Relaxed surfaces of NbSeS (Pnma)

Miller indices refer to the conventional cell with roughly a = 12.7 Å, b = 3.4 Å, c = 5.9 Å. A slab's termination, or an adsorbate's site, needn't be the most stable one. Unless it was free, the lattice is the bulk crystal's, which may come from another functional.

A (100) slab (4 Nb, 4 S and 4 Se atoms, net moment 3.4 μB), relaxed in r2SCAN+D4:
12
Lattice="3.415 0 0 0 5.8962 0 0 0 24.5772" pbc="T T F"
Se 2.561 0.563 7.377
S 0.854 3.505 7.592
Nb 0.854 1.538 9.104
Nb 2.561 4.488 9.096
S 2.561 0.554 10.601
Se 0.854 3.512 10.81
Se 2.561 2.384 13.767
S 0.854 5.342 13.976
Nb 0.854 1.408 15.481
Nb 2.561 4.358 15.473
S 2.561 2.391 16.985
Se 0.854 5.333 17.2
